Relaxed structures: Fm-3m LiI(100) on C2/m Ga2O3(100)

2 cells of LiI(100) on 2 of Ga2O3(100), with [010] along [001]; the film is strained by +1.8% and −2.7% in the plane and +0.6% along its normal. The learned potential PET-MAD placed the film on the substrate, for up to three pairs of terminations. DFT then relaxed up to 6 Å on each side of the interface, with the rest of the substrate held and the rest of the film rigid, and the same atoms of each slab alone.

The interface (32 Ga, 14 I, 14 Li and 48 O atoms), relaxed in r2SCAN+rVV10:
108
Lattice="0 5.807 0 -6.0793 0 0 0 0 56" pbc="T T F"
O -4.562 1.219 6.517
O -1.522 1.219 6.517
O -4.56 4.522 6.535
O -1.52 4.522 6.535
Ga -3.042 5.777 6.794
Ga -0.002 5.777 6.794
Ga -4.56 2.866 7.395
Ga -1.52 2.866 7.395
O -3.04 2.854 8.456
O 0 2.854 8.456
O -3.04 5.8 8.685
O 0 5.8 8.685
Ga -4.559 5.769 9.699
Ga -1.52 5.769 9.699
Ga -3.042 2.958 10.405
Ga -0.002 2.958 10.405
O -4.561 4.153 10.54
O -1.522 4.153 10.54
O -4.561 1.573 10.61
O -1.521 1.573 10.61
O -3.04 2.749 12.429
O 0 2.749 12.429
O -3.04 0.141 12.517
O 0 0.141 12.517
Ga -4.559 1.353 12.597
Ga -1.52 1.353 12.597
Ga -3.04 4.341 13.404
Ga 0 4.341 13.404
O -4.559 4.299 14.443
O -1.52 4.299 14.443
O -4.559 1.485 14.527
O -1.52 1.485 14.527
Ga -3.04 1.442 15.566
Ga 0 1.442 15.566
Ga -4.559 4.431 16.373
Ga -1.52 4.431 16.373
O -3.04 3.035 16.541
O 0 3.035 16.541
O -3.04 5.643 16.453
O 0 5.643 16.453
O -4.559 4.206 18.37
O -1.52 4.206 18.37
O -4.559 1.599 18.458
O -1.52 1.599 18.458
Ga -3.04 2.811 18.538
Ga 0 2.811 18.538
Ga -4.559 5.799 19.346
Ga -1.52 5.799 19.346
O -3.04 5.756 20.384
O 0 5.756 20.384
O -3.04 2.943 20.468
O 0 2.943 20.468
Ga -4.559 2.9 21.507
Ga -1.52 2.9 21.507
Ga -3.04 0.081 22.315
Ga 0 0.081 22.315
O -4.559 1.293 22.395
O -1.52 1.293 22.395
O -4.559 4.492 22.483
O -1.52 4.492 22.483
O -6.072 5.667 24.301
O -3.039 5.672 24.301
O -6.074 3.081 24.391
O -3.033 3.09 24.376
Ga -4.555 4.283 24.493
Ga -1.513 4.285 24.493
Ga -6.065 1.462 25.236
Ga -3.035 1.477 25.222
O -1.516 1.421 26.235
O -4.544 1.433 26.252
O -4.55 4.398 26.437
O -1.51 4.418 26.434
Ga -6.071 4.395 27.495
Ga -3.028 4.389 27.479
Ga -1.495 1.471 28.126
Ga -4.556 1.513 28.161
O -3 2.698 28.241
O -6.058 0.251 28.312
O -0.004 2.756 28.372
O -3.051 0.16 28.517
Li -3.289 5.577 30.602
I -3.782 2.58 31.354
I -0.683 5.532 31.477
Li -0.528 2.662 31.777
Li -3.734 2.596 34.531
I -0.712 2.617 34.519
I -3.747 5.503 34.487
Li -0.723 5.525 34.493
I -3.738 2.612 37.493
Li -0.698 2.612 37.493
Li -3.738 5.516 37.493
I -0.698 5.516 37.493
Li -3.738 2.612 40.496
I -0.698 2.612 40.496
I -3.738 5.516 40.496
Li -0.698 5.516 40.496
I -3.738 2.612 43.499
Li -0.698 2.612 43.499
Li -3.738 5.516 43.499
I -0.698 5.516 43.499
I -0.694 2.614 46.427
I -3.734 5.517 46.427
Li -3.718 2.62 46.563
Li -0.679 5.523 46.563
Li -0.694 2.615 49.225
Li -3.734 5.519 49.225
I -3.733 2.612 49.499
I -0.693 5.516 49.499

The strained slab of Fm-3m LiI(100) alone (14 I and 14 Li atoms), relaxed in r2SCAN+rVV10:
28
Lattice="0 5.807 0 -6.0793 0 0 0 0 32" pbc="T T F"
I -3.673 2.645 6.997
I -0.633 5.548 6.997
Li -0.636 2.646 7.271
Li -3.675 5.55 7.271
Li -3.674 2.648 9.936
Li -0.635 5.551 9.936
I -0.634 2.646 10.069
I -3.673 5.549 10.069
I -3.677 2.644 12.996
Li -0.637 2.644 12.996
Li -3.677 5.548 12.996
I -0.637 5.548 12.996
Li -3.677 2.644 15.999
I -0.637 2.644 15.999
I -3.677 5.548 15.999
Li -0.637 5.548 15.999
I -3.677 2.644 19.002
Li -0.637 2.644 19.002
Li -3.677 5.548 19.002
I -0.637 5.548 19.002
I -0.633 2.646 21.93
I -3.673 5.549 21.93
Li -3.657 2.651 22.066
Li -0.618 5.555 22.066
Li -0.633 2.647 24.728
Li -3.673 5.551 24.728
I -3.672 2.644 25.003
I -0.632 5.548 25.003
